Relaxed structures: In0.375Ga0.625As0.3125P0.6875/In0.25Al0.75P on GaAs(001)

Each layer is strained to the substrate's lattice, and an alloy is one quasirandom cell.

A superlattice of the two layers (Al17As6Ga15In16P42), relaxed in r2SCAN:
96
Lattice="7.9917 0 0 0 7.9917 0 0 0 33.4767" pbc="T T T"
Ga 4.026 4.044 0.729
Ga 7.959 4.044 0.705
Ga 4.036 7.938 0.703
In 7.964 7.967 0.742
P 2.001 4.098 2.003
P 5.99 4.101 2.061
P 2.126 7.889 2.089
P 5.873 7.887 2.164
In 2.082 2.023 3.464
In 5.916 2.033 3.5
Ga 2.04 5.968 3.484
Ga 5.957 5.958 3.523
P 0.007 6 4.766
P 3.993 5.899 4.912
As 0.01 1.971 4.974
P 3.99 2.096 5.099
Ga 3.995 4.04 6.402
In 0.006 4.086 6.418
In 7.957 7.88 6.468
In 4.029 7.952 6.455
As 2.103 4.029 7.936
As 5.894 4.025 7.93
As 1.995 7.973 8.057
P 5.995 7.969 8.053
Ga 6.006 1.991 9.335
Ga 1.985 2.04 9.371
Ga 2.032 5.964 9.406
Ga 5.961 6.006 9.368
P 7.987 5.895 10.627
P 7.986 2.108 10.679
P 4.002 6.001 10.726
As 4.002 1.979 10.786
Ga 7.987 4.04 12.075
Ga 4.001 4.077 12.087
Ga 3.992 7.892 12.143
In 0.011 7.965 12.08
P 2.015 4.098 13.401
P 5.98 4.1 13.389
P 2.089 7.875 13.534
P 5.91 7.872 13.504
In 5.914 2.026 14.827
In 2.086 2.03 14.873
Ga 2.03 5.944 14.908
Ga 5.972 5.947 14.873
P 7.974 5.882 16.181
As 7.974 2.098 16.346
P 4.025 5.962 16.291
P 4.025 2.003 16.481
Al 4.03 4.026 17.709
Al 7.952 4.074 17.716
Al 4.036 7.945 17.683
In 7.947 7.905 17.7
P 1.996 4.035 18.937
P 2.101 7.959 19.009
P 5.989 4.022 19.115
P 5.886 7.973 19.186
In 2.007 2.017 20.461
Al 5.977 2.012 20.479
In 2.019 5.978 20.534
Al 5.971 5.984 20.492
P 4.089 2.007 21.926
P 7.893 1.998 21.901
P 4.116 5.985 21.941
P 7.872 5.996 21.901
Al 4.038 4.002 23.223
Al 7.939 4.007 23.213
Al 4.041 7.985 23.227
Al 7.942 7.983 23.215
P 2 4.092 24.45
P 1.993 7.898 24.469
P 5.995 0.004 24.603
P 5.98 3.993 24.585
In 2.014 2.009 25.901
Al 5.979 2.01 25.903
Al 2.01 5.983 25.889
Al 5.981 5.983 25.902
P 7.98 5.901 27.187
P 4.11 1.989 27.342
P 7.879 2.093 27.269
P 4.009 6.004 27.26
Al 4.038 4.009 28.601
Al 7.935 4.01 28.627
Al 4.047 7.981 28.645
In 7.93 7.978 28.65
P 2.004 3.981 29.813
P 2.096 0.02 29.946
P 5.968 4.006 30.03
P 5.885 0.001 30.165
In 2.036 2.044 31.437
Al 5.958 2.041 31.446
In 2.029 5.955 31.373
Al 5.964 5.961 31.412
P 7.903 5.91 32.746
P 7.896 2.101 32.82
P 4.087 5.973 32.836
P 4.096 2.016 32.929
